Relaxed structures from a DFT study of O at the asymmetric 52.2° grain boundary (3 -4 0)/(2 -11 10) (Σ75) in CsCl-type NiAl

They can include metastable forms and reference structures, such as a clean host or a free molecule. Learned potentials proposed many of the starting structures, and made any amorphous part.

A form of the boundary (Al157Ni157O8), relaxed in r2SCAN:
322
Lattice="8.5913 0 0.0034 -2.8638 14.3188 -0.012 2.0533 -3.6534 31.2218" pbc="T T T"
Al 0 0 0
Al -0.003 14.315 -0.001
Ni -1.43 12.287 0.133
Ni 1.44 12.309 0.123
Ni 4.28 12.304 0.146
Al 0.016 10.303 0.365
Al 2.848 10.307 0.378
Al 5.719 10.303 0.362
Ni -1.444 8.282 0.74
Ni 4.283 8.289 0.746
Ni 1.456 8.265 0.766
Al 0.009 6.279 1.218
Al 2.883 6.293 1.218
Al 5.712 6.289 1.206
Ni 1.495 4.324 1.618
Ni 7.109 4.304 1.648
Ni 4.292 4.319 1.678
Al 0.027 2.316 1.878
Al 2.868 2.326 1.931
Al 5.695 2.313 1.898
Ni 1.443 0.338 2.134
Ni 4.266 0.325 2.109
Ni 7.168 0.338 2.085
Al -0.011 12.619 2.163
Al 2.867 12.639 2.193
Al 5.718 12.628 2.176
Ni -1.442 10.593 2.328
Ni 1.437 10.6 2.349
Ni 4.285 10.605 2.344
Al 0.004 8.603 2.624
Al 2.859 8.592 2.715
Al 5.724 8.582 2.68
Ni 1.459 6.607 3.187
Ni 4.296 6.633 3.161
Ni 7.161 6.583 3.156
Al 0.019 4.579 3.532
Al 2.865 4.691 3.746
Al 5.717 4.674 3.748
Ni 7.157 2.556 3.853
Ni 1.45 2.646 4.019
Ni 4.275 2.65 4.048
Al 5.699 0.6 4.131
Al 2.842 0.644 4.22
Al 8.614 0.593 4.17
Ni -1.46 12.886 4.21
Ni 1.387 12.93 4.189
Al -0.025 10.916 4.319
Al 2.871 10.925 4.347
Al 5.711 10.893 4.336
Ni 4.338 12.935 4.279
Ni -1.387 8.884 4.499
Ni 4.311 8.966 4.528
Ni 1.347 8.901 4.552
Al -0.022 6.924 5.031
Ni 5.746 6.723 5.21
Ni 3.006 7.069 5.205
Al -0.014 2.683 5.96
Al 5.831 2.791 6.023
Ni 7.085 0.699 6.149
Al -0.027 13.1 6.217
Al 2.804 13.076 6.197
Ni 4.303 0.788 6.272
Al 5.782 8.805 6.323
Ni -1.512 11.06 6.28
Ni 1.39 11.177 6.261
Al 2.991 3.006 6.372
O 2.624 4.827 6.433
Al -0.041 9.216 6.437
Al 2.763 9.16 6.426
Ni 4.351 11.094 6.384
Al 5.78 13.172 6.41
O 0.152 5.951 6.519
Ni 1.569 1.01 6.605
O 7.294 3.718 6.657
Al 4.322 5.566 6.686
O 4.709 3.775 7.102
Al 7.138 5.443 7.125
Al 1.678 6 7.442
Ni 5.726 7.085 7.922
Ni 3.388 7.596 7.949
Ni 1.116 8.484 8.258
Ni -1.479 9.215 8.278
Al 0.04 11.103 8.325
Ni 1.463 13.132 8.343
Al 5.806 0.826 8.431
Al 4.765 9.775 8.389
Ni 2.516 10.602 8.352
Ni 6.216 11.791 8.471
Al 3.94 12.497 8.508
Al 1.924 -0.491 8.612
Ni 8.212 0.247 8.577
Ni 3.384 1.478 8.727
Al 1.085 2.215 8.821
Al 4.861 3.505 8.978
Ni 7.268 2.798 9.142
Ni 2.477 4.166 9.419
Al 0.14 4.755 9.528
Ni 6.432 5.371 9.564
Al 4.053 6.11 9.626
Al -0.795 7.431 9.655
Ni 1.639 6.65 9.761
Ni 5.37 8.159 10.046
Al 2.873 8.829 10.041
Ni 0.463 9.608 10.228
Al 6.696 10.252 10.337
Ni 4.28 10.929 10.397
Al 1.913 11.605 10.402
Ni -0.455 12.257 10.445
Al 5.756 12.929 10.548
Ni 6.23 -0.701 10.555
Al 3.88 -0.091 10.611
Ni 1.505 0.572 10.769
Ni 5.348 1.861 10.792
Al 7.724 1.206 10.853
Al 2.99 2.498 11.031
Ni 0.612 3.128 11.232
Al 6.814 3.818 11.325
Ni 4.447 4.467 11.341
Al 2.049 5.164 11.571
Ni -0.349 5.889 11.625
Al 5.856 6.502 11.727
Ni 3.454 7.202 11.798
Al 1.042 7.884 11.88
Ni 7.243 8.529 11.992
Al 4.821 9.242 12.13
Ni 2.417 9.945 12.194
Al 0.024 10.62 12.317
Ni 6.193 11.311 12.422
Al 3.832 11.98 12.489
Ni 1.454 12.645 12.549
Al 1.954 -1.043 12.64
Ni 8.172 -0.371 12.744
Al 5.799 0.296 12.782
Ni 3.43 0.918 12.893
Al 1.063 1.571 13.034
Ni 7.294 2.241 13.123
Al 4.889 2.894 13.175
Ni 2.519 3.544 13.298
Al 0.116 4.247 13.42
Ni 6.31 4.895 13.519
Al 3.923 5.574 13.604
Ni 1.52 6.274 13.7
Al 7.717 6.932 13.809
Ni 5.323 7.602 13.903
Al 2.931 8.287 13.989
Ni 0.541 8.956 14.072
Al 6.739 9.62 14.167
Ni 4.348 10.305 14.288
Al 1.962 10.972 14.369
Ni -0.428 11.639 14.469
Al 5.781 12.314 14.573
Ni 6.259 -1.341 14.663
Al 3.891 -0.685 14.744
Ni 1.506 -0.029 14.867
Al 7.72 0.642 14.951
Ni 5.342 1.299 15.023
Al 2.964 1.967 15.125
Ni 0.578 2.631 15.234
Al 6.775 3.302 15.325
Ni 4.39 3.967 15.417
Al 1.999 4.651 15.504
Ni -0.399 5.321 15.609
Al 5.794 5.991 15.714
Ni 3.404 6.674 15.801
Al 1.018 7.34 15.893
Ni 7.216 8.011 15.984
Al 4.829 8.675 16.094
Ni 2.451 9.342 16.195
Al 0.073 10 16.267
Ni 6.287 10.67 16.351
Al 3.902 11.327 16.475
Al 2.012 -1.672 16.645
Ni 1.534 11.983 16.555
Ni 8.221 -0.997 16.749
Al 5.831 -0.331 16.849
Ni 3.445 0.336 16.93
Al 1.054 1.022 17.051
Ni 7.252 1.685 17.146
Al 4.862 2.355 17.229
Ni 2.47 3.04 17.315
Al 0.076 3.71 17.409
Ni 6.273 4.368 17.519
Al 3.87 5.068 17.615
Ni 1.484 5.747 17.699
Al 7.677 6.395 17.799
Ni 5.275 7.098 17.92
Al 2.904 7.747 18.043
Ni 0.499 8.401 18.096
Al 6.73 9.071 18.184
Ni 4.363 9.723 18.325
Al 1.994 10.345 18.436
Ni -0.379 11.013 18.474
Al 5.839 11.685 18.578
Ni 6.339 -2.003 18.669
Al 3.961 -1.338 18.729
Ni 1.6 -0.669 18.796
Al 7.769 0.021 18.901
Ni 5.376 0.697 19.024
Al 2.973 1.399 19.088
Ni 0.55 2.113 19.226
Al 6.751 2.757 19.338
Ni 4.339 3.44 19.421
Al 1.937 4.139 19.491
Ni 8.142 4.753 19.593
Al 5.744 5.477 19.647
Ni 3.346 6.174 19.877
Al 0.979 6.823 19.893
Ni 7.181 7.514 19.986
Al 4.803 8.144 20.187
Ni 2.445 8.781 20.426
Al 0.069 9.436 20.365
Ni 6.288 10.07 20.449
Al 3.913 10.732 20.607
Al 2.037 -2.287 20.671
Ni 1.563 11.343 20.663
Ni 8.248 -1.615 20.773
Al 5.88 -0.963 20.816
Ni 3.513 -0.287 20.821
Al 1.097 0.39 20.881
Ni 7.33 1.033 20.99
Al 4.92 1.813 21.177
Ni 2.423 2.483 21.172
Ni 6.155 3.992 21.457
Al 8.588 3.211 21.563
Al 3.74 4.532 21.592
Ni 1.361 5.271 21.654
Al 7.653 5.887 21.69
Ni 5.316 6.476 21.799
Ni 0.525 7.844 22.076
Al 2.932 7.137 22.24
Al 6.708 8.427 22.397
Ni 4.409 9.164 22.491
Ni -0.419 10.394 22.641
Al 5.87 11.133 22.606
Al 3.853 -1.855 22.71
Ni 1.577 -1.149 22.747
Al 3.028 0.866 22.829
Al 1.988 9.816 22.787
Ni 6.33 -2.49 22.875
Al 7.753 -0.462 22.894
Ni 5.277 0.04 22.866
Ni 9.272 1.427 22.941
Ni 6.677 2.158 22.961
Ni 4.405 3.046 23.27
Ni 2.068 3.557 23.296
Al 6.115 4.642 23.776
Al 0.655 5.199 24.093
O 3.084 6.866 24.116
Al 3.471 5.075 24.532
O 0.499 6.923 24.562
Ni 6.224 9.632 24.614
O 7.641 4.69 24.7
Al 2.013 -2.53 24.808
Ni 3.442 -0.452 24.834
Al 7.834 1.426 24.781
Al 5.03 1.482 24.792
O 5.169 5.815 24.785
Al 4.802 7.636 24.847
Ni 9.305 -0.418 24.938
Al 2.011 1.837 24.895
Ni 3.49 9.854 24.946
Al 7.82 -2.458 25.001
Al 4.989 -2.434 25.021
Ni 6.403 -0.536 24.957
Ni 0.708 9.943 25.069
Al 1.963 7.851 25.196
Al 7.807 7.959 25.258
Ni 4.787 3.573 26.013
Ni 2.047 3.918 26.008
Al 7.815 3.718 26.187
Ni 3.482 1.676 26.69
Ni 6.446 1.74 26.666
Ni 9.18 1.757 26.719
Ni 3.455 -2.294 26.939
Al 2.082 -0.252 26.882
Al 4.922 -0.283 26.871
Al 7.818 -0.274 26.899
Ni 6.406 -2.288 27.029
Ni 9.253 -2.245 27.008
Al -0.821 10.049 27.049
Al 4.951 9.998 26.998
Al 2.094 10.042 27.087
Ni 3.518 7.992 27.17
Ni 6.343 7.996 27.199
Ni 0.636 8.086 27.365
Al 2.076 5.967 27.471
Al 4.928 5.951 27.472
Al 7.774 6.062 27.687
Ni 6.334 4.034 28.031
Ni 3.497 4.009 28.057
Ni 0.632 4.059 28.063
Al 4.934 2.049 28.503
Al 2.07 2.06 28.538
Al 7.789 2.039 28.595
Ni 3.508 0.037 28.874
Ni 6.356 0.042 28.869
Ni 9.235 0.049 28.89
Al 2.075 -1.986 29.042
Al 4.926 -1.997 29.025
Al 7.804 -1.978 29.055
Ni 0.625 10.304 29.133
Ni 3.527 10.317 29.109
Ni 6.35 10.304 29.084
Al 2.098 8.329 29.32
Al 4.925 8.315 29.287
Al 7.766 8.325 29.34
Ni 3.502 6.323 29.54
Ni 0.684 6.338 29.57
Ni 6.299 6.317 29.6
Al 4.91 4.348 30
Al 2.081 4.353 30.012
Al 7.784 4.362 30
Ni 3.51 2.352 30.472
Ni 6.337 2.377 30.453
Ni 9.237 2.36 30.478
Al 4.945 0.335 30.84
Al 2.074 0.338 30.856
Al 7.777 0.339 30.853
Ni 3.513 -1.663 31.072
Ni 6.353 -1.668 31.095
Ni 9.223 -1.645 31.086
Al 4.932 10.646 31.207
